Relaxed structures from a DFT study of one Ru atom on free-standing pristine monolayer 1T-HfSe2

They can include metastable forms and reference structures, such as a clean host or a free molecule. Learned potentials proposed many of the starting structures, and made any amorphous part.

A slab (Hf16RuSe32), relaxed in r2SCAN+rVV10:
49
Lattice="15.019 0 0 -7.5095 13.0068 0 0 0 17" pbc="T T F"
Se 4.699 2.716 6.621
Se 8.438 2.714 6.62
Se 6.569 5.953 6.62
Se 0.877 2.694 6.735
Se 12.261 2.695 6.736
Se -0.94 5.97 6.726
Se 2.789 5.977 6.693
Se 10.349 5.976 6.692
Se -2.811 9.21 6.725
Se 0.931 9.212 6.726
Se 4.676 9.274 6.734
Se 8.462 9.275 6.735
Se -4.739 12.423 6.734
Se -0.941 12.437 6.693
Se 2.859 12.423 6.735
Se 6.569 12.466 6.698
Hf 2.846 1.648 8.128
Hf 10.288 1.644 8.128
Hf 6.568 8.089 8.126
Hf 6.569 1.608 8.216
Hf 4.672 4.887 8.216
Hf 8.464 4.89 8.215
Hf 0.929 4.872 8.269
Hf 12.204 4.865 8.269
Hf -4.702 8.143 8.268
Hf -0.944 8.13 8.303
Hf 2.821 8.142 8.269
Hf -2.831 11.386 8.268
Hf 0.946 11.38 8.268
Hf 14.08 1.539 8.389
Hf 4.769 11.428 8.389
Hf 8.368 11.427 8.389
Se 6.569 3.795 9.74
Se 4.7 0.576 9.775
Se 8.439 0.578 9.775
Se -0.941 3.794 9.85
Se 2.849 3.785 9.775
Se 10.29 3.786 9.775
Se -2.83 7.041 9.832
Se 0.948 7.04 9.832
Se 4.718 7.023 9.774
Se 8.421 7.022 9.773
Se -4.696 10.298 9.849
Se -0.94 10.312 9.832
Se 2.815 10.298 9.849
Se 12.016 0.649 9.926
Se 1.123 0.65 9.926
Se 6.569 10.083 9.925
Ru 6.57 12.465 10.38

A slab (Hf16RuSe32), relaxed in r2SCAN+rVV10:
49
Lattice="15.019 0 0 -7.5095 13.0068 0 0 0 17" pbc="T T F"
Se -0.942 5.962 6.537
Se 2.816 5.961 6.538
Se 0.938 9.218 6.538
Se 0.937 2.706 6.554
Se 4.709 2.722 6.553
Se 8.446 2.71 6.563
Se 12.184 2.723 6.552
Se 6.569 5.942 6.553
Se 10.324 5.941 6.553
Se -2.821 9.216 6.555
Se 4.696 9.215 6.555
Se 8.446 9.169 6.558
Se -4.655 12.489 6.557
Se -0.923 12.475 6.553
Se 2.797 12.476 6.553
Se 6.53 12.488 6.557
Hf -6.572 11.382 8.021
Hf 2.836 1.645 8.093
Hf 6.575 1.632 8.13
Hf 10.316 1.628 8.13
Hf 14.054 1.648 8.091
Hf -2.813 4.88 8.114
Hf 0.936 4.89 8.095
Hf 4.681 4.881 8.114
Hf 8.446 4.875 8.131
Hf -0.939 8.127 8.096
Hf 2.81 8.131 8.096
Hf 6.564 8.098 8.093
Hf 10.326 8.101 8.092
Hf -2.791 11.399 8.094
Hf 0.935 11.37 8.113
Hf 4.666 11.399 8.093
Se 4.684 0.538 9.668
Se 8.447 0.544 9.678
Se 12.209 0.538 9.668
Se 0.937 0.719 9.718
Se -0.942 3.814 9.662
Se 2.816 3.816 9.663
Se 6.568 3.794 9.678
Se 10.325 3.795 9.678
Se -2.8 7.036 9.663
Se 0.937 7.045 9.656
Se 4.675 7.035 9.663
Se 8.447 7.054 9.669
Se -4.544 10.21 9.718
Se 6.419 10.211 9.718
Se -0.921 10.289 9.664
Se 2.796 10.288 9.663
Ru -6.572 11.383 10.462

A slab (Hf16RuSe32), relaxed in r2SCAN+rVV10:
49
Lattice="15.019 0 0 -7.5095 13.0068 0 0 0 17" pbc="T T F"
Se 6.576 5.922 6.623
Se 10.316 5.922 6.623
Se 8.446 9.159 6.622
Se 4.648 2.623 6.738
Se 8.446 2.638 6.695
Se 12.244 2.623 6.738
Se 0.937 2.666 6.698
Se -0.881 5.901 6.737
Se 2.755 5.901 6.737
Se -2.793 9.184 6.694
Se 0.937 9.177 6.727
Se 4.667 9.184 6.694
Se -0.934 12.418 6.728
Se 2.808 12.418 6.728
Se -4.68 12.481 6.736
Se 6.553 12.481 6.735
Hf 4.724 4.857 8.131
Hf 12.168 4.857 8.131
Hf 8.446 11.298 8.128
Hf 8.446 4.819 8.218
Hf -4.677 8.099 8.218
Hf 6.55 8.099 8.218
Hf 6.557 1.588 8.271
Hf 10.337 1.588 8.271
Hf -0.933 8.076 8.27
Hf 2.806 8.077 8.27
Hf -2.823 11.349 8.27
Hf 0.936 11.343 8.305
Hf 4.696 11.349 8.27
Hf -0.863 1.625 8.388
Hf 2.738 1.624 8.389
Hf 0.937 4.743 8.391
Se 8.446 7.002 9.742
Se 8.446 0.512 9.835
Se 6.578 3.784 9.777
Se 10.314 3.784 9.777
Se -2.851 6.992 9.776
Se 4.725 6.993 9.776
Se -4.721 10.229 9.776
Se -0.953 10.247 9.834
Se 2.826 10.247 9.834
Se 6.594 10.229 9.776
Se 0.936 0.28 9.927
Se 4.69 0.498 9.851
Se 12.202 0.498 9.85
Se -1.125 3.856 9.926
Se 2.999 3.857 9.927
Se 0.937 7.003 9.851
Ru 0.937 2.662 10.378

A slab (Hf16RuSe32), relaxed in r2SCAN+rVV10:
49
Lattice="15.019 0 0 -7.5095 13.0068 0 0 0 17" pbc="T T F"
Se 8.446 2.71 6.842
Se 0.91 2.737 6.943
Se 4.689 2.716 6.856
Se 12.245 2.741 6.941
Se -0.94 5.955 6.943
Se 2.784 5.979 6.91
Se 6.562 5.963 6.853
Se 10.351 5.981 6.901
Se -2.821 9.216 6.938
Se 0.945 9.219 6.944
Se 4.653 9.225 6.942
Se 8.484 9.23 6.942
Se -4.689 12.428 6.942
Se -0.943 12.433 6.902
Se 2.809 12.413 6.94
Se 6.56 12.47 7.362
Hf 2.811 1.634 8.434
Hf 6.568 1.633 8.407
Hf 10.318 1.627 8.404
Hf 4.707 4.869 8.418
Hf 8.443 4.877 8.405
Hf 6.56 8.128 8.43
Hf 0.971 4.912 8.505
Hf 12.173 4.901 8.502
Hf -0.95 8.133 8.453
Hf 2.802 8.086 8.505
Hf 10.328 8.087 8.502
Hf -2.777 11.4 8.502
Hf 0.902 11.393 8.502
Hf -0.93 1.837 8.615
Hf -6.394 11.28 8.591
Hf 4.514 11.269 8.619
Ru 6.558 12.471 9.872
Se 4.735 0.57 10.002
Se 8.418 0.581 9.996
Se 2.857 3.81 10.009
Se 6.571 3.794 9.97
Se 10.276 3.803 9.995
Se 4.703 7.003 10.008
Se 8.443 6.995 10
Se 11.988 0.665 10.147
Se -0.946 3.919 10.148
Se -2.805 7.057 10.055
Se 0.925 7.052 10.06
Se -4.601 10.242 10.137
Se 2.702 10.238 10.149
Se -0.943 10.283 10.056
Se 1.145 0.662 10.159
Se 6.57 10.058 10.157

A slab (Hf16RuSe32, net moment 2 μB), relaxed in r2SCAN+rVV10:
49
Lattice="15.019 0 0 -7.5095 13.0068 0 0 0 17" pbc="T T F"
Se 6.3 12.587 6.312
Se 11.841 2.981 6.47
Se 1.207 2.816 6.719
Se -0.966 6.064 6.765
Se 2.766 12.462 6.785
Se 8.334 2.734 6.942
Se 2.915 6 6.88
Se 4.859 9.099 6.936
Se 0.97 9.222 6.866
Se 10.168 6.078 6.985
Se -1.097 12.437 7.046
Se 4.597 2.604 7.12
Se 6.563 5.944 7.07
Se -2.933 9.304 7.08
Se 8.483 9.315 7.394
Se -5.23 12.383 7.391
Hf -1.091 1.962 7.553
Hf 4.855 11.471 8.164
Hf 10.268 1.667 8.276
Hf -2.847 4.944 8.301
Hf 0.965 4.894 8.301
Hf -0.911 8.124 8.398
Hf 1.016 11.391 8.424
Hf 2.834 8.16 8.459
Ru 7.483 12.99 8.511
Hf 6.486 1.603 8.59
Hf 4.667 4.841 8.55
Hf 8.408 4.864 8.617
Hf 10.344 8.041 8.717
Hf 6.535 8.105 8.713
Hf 2.644 1.532 8.835
Hf -2.758 11.319 8.751
Hf 8.601 11.031 9.464
Se 12.694 0.614 9.625
Se -0.98 3.674 9.621
Se 10.429 3.695 9.942
Se 0.937 7.052 9.942
Se 2.903 10.39 9.892
Se 8.593 0.555 9.972
Se -2.668 6.914 10.032
Se 6.526 3.773 10.148
Se 2.638 3.895 10.075
Se 4.583 6.993 10.131
Se -0.831 10.259 10.079
Se 4.723 0.539 10.223
Se 8.461 6.931 10.251
Se 6.293 10.183 10.289
Se -4.342 10.013 10.551
Se 1.186 0.41 10.688

A slab (Hf16RuSe32, net moment 2 μB), relaxed in r2SCAN+rVV10:
49
Lattice="15.019 0 0 -7.5095 13.0068 0 0 0 17" pbc="T T F"
Se -4.355 12.526 6.612
Se 6.226 12.529 6.612
Se 0.936 2.782 6.683
Se 4.78 2.766 6.762
Se 12.112 2.767 6.763
Se -0.966 6.011 6.801
Se 2.839 6.011 6.8
Se 0.937 9.229 6.826
Se 8.447 2.765 6.881
Se 6.616 6.048 6.924
Se 10.278 6.048 6.925
Se -2.886 9.217 6.934
Se 4.758 9.218 6.934
Se -0.942 12.473 6.902
Se 2.816 12.473 6.903
Se 8.447 9.536 7.32
Ru -6.575 12.347 7.631
Hf 2.793 1.57 8.177
Hf 14.098 1.572 8.178
Hf 0.937 4.886 8.296
Hf 6.581 1.629 8.411
Hf 10.312 1.627 8.412
Hf -2.771 4.811 8.365
Hf 4.644 4.811 8.363
Hf -0.917 8.148 8.408
Hf 2.791 8.15 8.407
Hf 0.936 11.384 8.404
Hf 8.446 4.889 8.504
Hf -2.879 11.42 8.485
Hf 4.755 11.42 8.485
Hf -4.576 8.052 8.561
Hf 6.45 8.052 8.559
Hf 8.446 10.878 9.534
Se 0.937 0.623 9.807
Se -0.918 3.769 9.85
Se 2.792 3.769 9.849
Se 4.609 0.605 9.925
Se 12.283 0.605 9.927
Se 0.937 7.006 9.929
Se 8.446 0.583 9.975
Se 6.528 3.806 9.979
Se 10.364 3.806 9.979
Se -2.724 6.996 10.021
Se 4.598 6.996 10.019
Se -0.888 10.303 9.952
Se 2.762 10.303 9.951
Se 8.446 7.077 10.066
Se -4.293 10.157 10.388
Se 6.167 10.157 10.388

A slab (Hf16RuSe32, net moment 2 μB), relaxed in r2SCAN+rVV10:
49
Lattice="15.019 0 0 -7.5095 13.0068 0 0 0 17" pbc="T T F"
Se 6.593 12.178 6.311
Se 4.634 8.764 6.458
Se 2.589 12.647 6.716
Se 0.858 9.142 6.756
Se 8.471 9.179 6.78
Se 6.603 5.849 6.93
Se -2.845 9.238 6.858
Se -1.027 12.533 6.874
Se -4.683 12.666 6.93
Se 2.789 5.766 6.974
Se 10.422 5.84 7.035
Se 4.709 2.712 7.063
Se 8.583 2.679 7.114
Se -0.962 5.819 7.066
Se 12.528 2.306 7.381
Se 0.826 2.686 7.384
Hf 4.477 11.075 7.545
Hf 8.287 11.48 8.163
Hf 2.765 8.068 8.29
Hf 6.558 8.051 8.259
Hf 0.91 11.397 8.292
Hf -0.957 8.156 8.39
Hf 10.274 8.19 8.416
Ru 13.14 0.001 8.498
Hf 6.615 1.622 8.546
Hf -2.853 11.382 8.454
Hf 4.716 4.848 8.608
Hf 8.506 4.814 8.583
Hf 2.852 1.608 8.704
Hf 0.996 4.937 8.705
Hf -2.798 4.952 8.734
Hf 10.492 1.528 8.837
Hf -0.716 1.929 9.453
Se 2.934 10.318 9.613
Se 6.249 10.705 9.617
Se 4.723 7.188 9.929
Se -4.822 10.326 9.885
Se -0.947 10.293 9.935
Se 0.972 7.239 10.022
Se 8.357 7.166 9.961
Se 8.444 0.34 10.069
Se 4.787 0.473 10.125
Se 6.606 3.768 10.14
Se -2.842 7.155 10.066
Se 10.309 3.829 10.219
Se 2.902 3.865 10.241
Se 1.173 0.36 10.283
Se -0.873 4.241 10.537
Se 12.186 0.832 10.689

A slab (Hf16RuSe32), relaxed in r2SCAN+rVV10:
49
Lattice="15.019 0 0 -7.5095 13.0068 0 0 0 17" pbc="T T F"
Se 1.143 2.962 6.613
Se 6.433 12.122 6.611
Se -4.65 12.415 6.685
Se 4.767 2.745 6.764
Se 8.433 9.094 6.764
Se -2.806 9.153 6.804
Se 0.932 9.192 6.829
Se -0.904 12.448 6.803
Se 8.525 2.694 6.925
Se -0.988 5.888 6.934
Se 2.802 5.943 6.905
Se 6.597 5.921 6.883
Se 10.356 5.865 6.925
Se 4.68 9.197 6.904
Se 2.833 12.507 6.934
Se 12.463 2.534 7.317
Ru -0.123 1.129 7.63
Hf 2.737 1.624 8.177
Hf 8.388 11.412 8.177
Hf -2.83 11.363 8.301
Hf 6.468 1.605 8.366
Hf 4.679 4.874 8.415
Hf -0.931 8.126 8.41
Hf 2.798 8.115 8.407
Hf 6.545 8.105 8.415
Hf 10.271 8.191 8.366
Hf 0.924 11.338 8.409
Hf 0.92 4.792 8.487
Hf 8.435 4.86 8.505
Hf 4.737 11.403 8.487
Hf 10.177 1.549 8.558
Hf -2.845 5.007 8.558
Hf 13.623 1.864 9.531
Se 0.989 0.488 9.806
Se 4.64 0.522 9.851
Se 2.809 3.677 9.928
Se -4.724 10.315 9.851
Se -0.992 10.303 9.931
Se 6.646 10.324 9.928
Se 8.339 0.474 10.02
Se 6.541 3.739 9.981
Se 4.708 7.012 9.978
Se -2.833 7.136 10.021
Se 0.949 7.074 9.954
Se 8.459 7.06 9.981
Se 2.775 10.236 9.954
Se 10.334 3.763 10.064
Se 11.861 0.251 10.389
Se -0.879 4.197 10.389

A slab (Hf16RuSe32, net moment 2 μB), relaxed in r2SCAN+rVV10:
49
Lattice="15.019 0 0 -7.5095 13.0068 0 0 0 17" pbc="T T F"
Se 11.973 2.979 6.61
Se 6.687 12.141 6.615
Se 2.752 12.429 6.686
Se 8.352 2.759 6.765
Se 4.688 9.109 6.765
Se -2.831 9.206 6.829
Se 0.907 9.168 6.804
Se -0.996 12.463 6.804
Se 4.593 2.709 6.927
Se -0.909 5.902 6.934
Se 2.764 5.88 6.927
Se 6.523 5.936 6.884
Se 10.318 5.958 6.904
Se 8.439 9.212 6.905
Se -4.732 12.523 6.935
Se 0.655 2.549 7.32
Ru 13.239 1.148 7.63
Hf 10.382 1.64 8.178
Hf 4.731 11.428 8.178
Hf 0.93 11.378 8.301
Hf 6.652 1.62 8.367
Hf 8.44 4.89 8.415
Hf -0.968 8.14 8.41
Hf 6.574 8.119 8.416
Hf 10.324 8.129 8.406
Hf 2.85 8.205 8.367
Hf -2.823 11.353 8.41
Hf 12.201 4.804 8.485
Hf 4.684 4.873 8.508
Hf 8.384 11.414 8.488
Hf 2.941 1.563 8.561
Hf 0.946 5.022 8.56
Hf -0.505 1.881 9.534
Se 12.131 0.502 9.806
Se 8.48 0.537 9.852
Se 10.313 3.692 9.928
Se -0.907 10.317 9.931
Se 2.825 10.331 9.852
Se 6.475 10.339 9.929
Se 4.78 0.488 10.022
Se 6.58 3.754 9.982
Se 8.413 7.026 9.978
Se -2.848 7.088 9.954
Se 4.662 7.076 9.982
Se 0.934 7.152 10.022
Se -4.674 10.25 9.955
Se 2.786 3.779 10.067
Se 1.257 0.267 10.389
Se -1.02 4.214 10.39

A slab (Hf16RuSe32, net moment 2 μB), relaxed in r2SCAN+rVV10:
49
Lattice="15.019 0 0 -7.5095 13.0068 0 0 0 17" pbc="T T F"
Se 1.343 2.831 6.611
Se 11.805 2.831 6.612
Se -0.936 5.908 6.936
Se 4.749 2.685 7.046
Se 8.4 2.685 7.047
Se 2.911 5.992 6.98
Se 10.237 5.992 6.981
Se -2.853 9.182 7.019
Se 0.982 9.182 7.019
Se -0.935 12.406 7.023
Se 6.574 5.98 7.069
Se 4.72 9.219 7.15
Se 8.429 9.22 7.149
Se -4.773 12.383 7.072
Se 2.901 12.383 7.073
Se 6.574 12.365 7.196
Hf -0.936 2.112 7.47
Hf 1.061 4.939 8.442
Hf 12.088 4.938 8.444
Hf 2.759 1.571 8.511
Hf 10.39 1.57 8.514
Hf -0.936 8.103 8.495
Hf 6.575 1.605 8.595
Hf 4.719 4.839 8.591
Hf 8.429 4.839 8.592
Hf 2.867 8.178 8.634
Hf 10.281 8.178 8.634
Hf -2.801 11.363 8.585
Hf 0.93 11.362 8.586
Hf 6.574 8.102 8.7
Hf -6.587 11.419 8.824
Hf 4.716 11.419 8.824
Ru 14.083 0.642 9.372
Se -0.935 3.45 9.685
Se 4.695 0.515 10.096
Se 8.452 0.514 10.097
Se 2.752 3.769 10.066
Se 10.395 3.769 10.067
Se -2.767 6.941 10.076
Se 0.896 6.941 10.075
Se -0.936 10.223 10.117
Se 6.574 3.759 10.172
Se 4.671 6.976 10.197
Se 8.476 6.977 10.198
Se -4.601 10.222 10.236
Se 2.73 10.221 10.237
Se 6.574 10.205 10.315
Se 1.286 0.462 10.387
Se 11.862 0.461 10.389

A slab (Hf16RuSe32, net moment 2 μB), relaxed in r2SCAN+rVV10:
49
Lattice="15.019 0 0 -7.5095 13.0068 0 0 0 17" pbc="T T F"
Se 6.513 5.725 6.512
Se 10.331 5.862 6.602
Se 12.232 2.692 6.743
Se -0.895 6.016 6.718
Se 8.492 9.194 6.743
Se 0.979 9.286 6.733
Se -2.774 9.351 6.741
Se 6.487 12.579 6.701
Se 8.358 2.682 6.752
Se 2.819 5.996 6.757
Se 4.726 9.389 6.765
Se 2.828 12.522 6.804
Se 4.564 2.593 6.911
Se 0.974 2.708 6.909
Se -1.019 12.479 6.871
Se -5.091 12.397 7.243
Hf 6.48 7.82 7.823
Hf -4.476 7.908 8.071
Hf -2.734 4.811 8.217
Hf 8.442 4.763 8.231
Hf 10.319 1.633 8.297
Hf 4.582 4.761 8.314
Hf 0.959 4.907 8.309
Hf -0.831 8.167 8.29
Hf 2.871 8.22 8.308
Hf 6.479 1.592 8.429
Hf 0.995 11.431 8.375
Hf 4.898 11.584 8.419
Hf -0.919 1.665 8.466
Hf -2.861 11.38 8.475
Hf 2.647 1.528 8.688
Ru -7.129 12.366 8.765
Hf 8.472 10.1 9.157
Se 4.842 7.112 9.721
Se 8.369 7.302 9.667
Se 10.293 3.92 9.808
Se -2.784 7.014 9.78
Se 8.452 0.581 9.912
Se 6.589 3.884 9.861
Se -0.975 3.954 9.912
Se 0.978 7.129 9.862
Se -0.884 10.291 9.898
Se 2.859 10.324 9.869
Se 12.065 0.756 9.971
Se 2.796 3.985 9.995
Se 4.71 0.539 10.069
Se -4.28 9.986 10.199
Se 6.423 10.956 10.421
Se 0.893 1.05 10.488

A slab (Hf16RuSe32, net moment 4 μB), relaxed in r2SCAN+rVV10:
49
Lattice="15.019 0 0 -7.5095 13.0068 0 0 0 17" pbc="T T F"
Se 7.04 12.229 6.438
Se 8.462 8.972 7.099
Se -4.448 12.622 7.098
Se 8.455 2.739 7.307
Se 4.724 2.78 7.28
Se 12.191 2.801 7.298
Se 0.936 2.87 7.271
Se 6.554 5.95 7.281
Se 10.333 5.946 7.275
Se -0.945 6.012 7.337
Se 2.81 5.998 7.327
Se -2.81 9.242 7.252
Se 0.92 9.242 7.338
Se 4.581 9.188 7.274
Se -0.893 12.516 7.274
Se 2.759 12.477 7.301
Hf -6.38 11.305 8.298
Ru 6.46 12.562 8.669
Hf 2.807 1.668 8.799
Hf 6.569 1.68 8.85
Hf -4.709 8.178 8.808
Hf -0.967 8.179 8.836
Hf 6.558 8.167 8.8
Hf -2.838 11.418 8.807
Hf 10.369 1.635 8.865
Hf -0.923 2.076 8.898
Hf 4.701 4.907 8.881
Hf 8.429 4.901 8.85
Hf 0.962 4.988 8.911
Hf 12.124 5.01 8.891
Hf 2.761 8.104 8.911
Hf 4.339 11.192 8.903
Hf 0.812 11.434 8.892
Se 0.926 0.471 10.178
Se 6.655 10.392 10.179
Se -4.723 10.348 10.266
Se 4.659 0.584 10.375
Se 8.442 0.587 10.422
Se 12.238 0.555 10.373
Se 2.824 3.807 10.41
Se 6.583 3.82 10.432
Se 10.312 3.825 10.422
Se -2.854 7.117 10.427
Se 4.713 7.08 10.411
Se 8.423 7.104 10.376
Se -0.992 10.343 10.427
Se 0.883 7.11 10.478
Se -0.937 3.999 10.56
Se 2.665 10.241 10.562
